Relaxed crystal structures

FeCoSi (Pnma), relaxed in r2SCAN:
{"group": "Pnma", "cell": {"a": 4.902, "b": 3.735, "c": 7.244}, "sites": [["Co", "4c", 0.0669, 0.25, 0.207], ["Fe", "4c", 0.1529, 0.25, 0.5465], ["Si", "4c", 0.1764, 0.25, 0.8732]]}
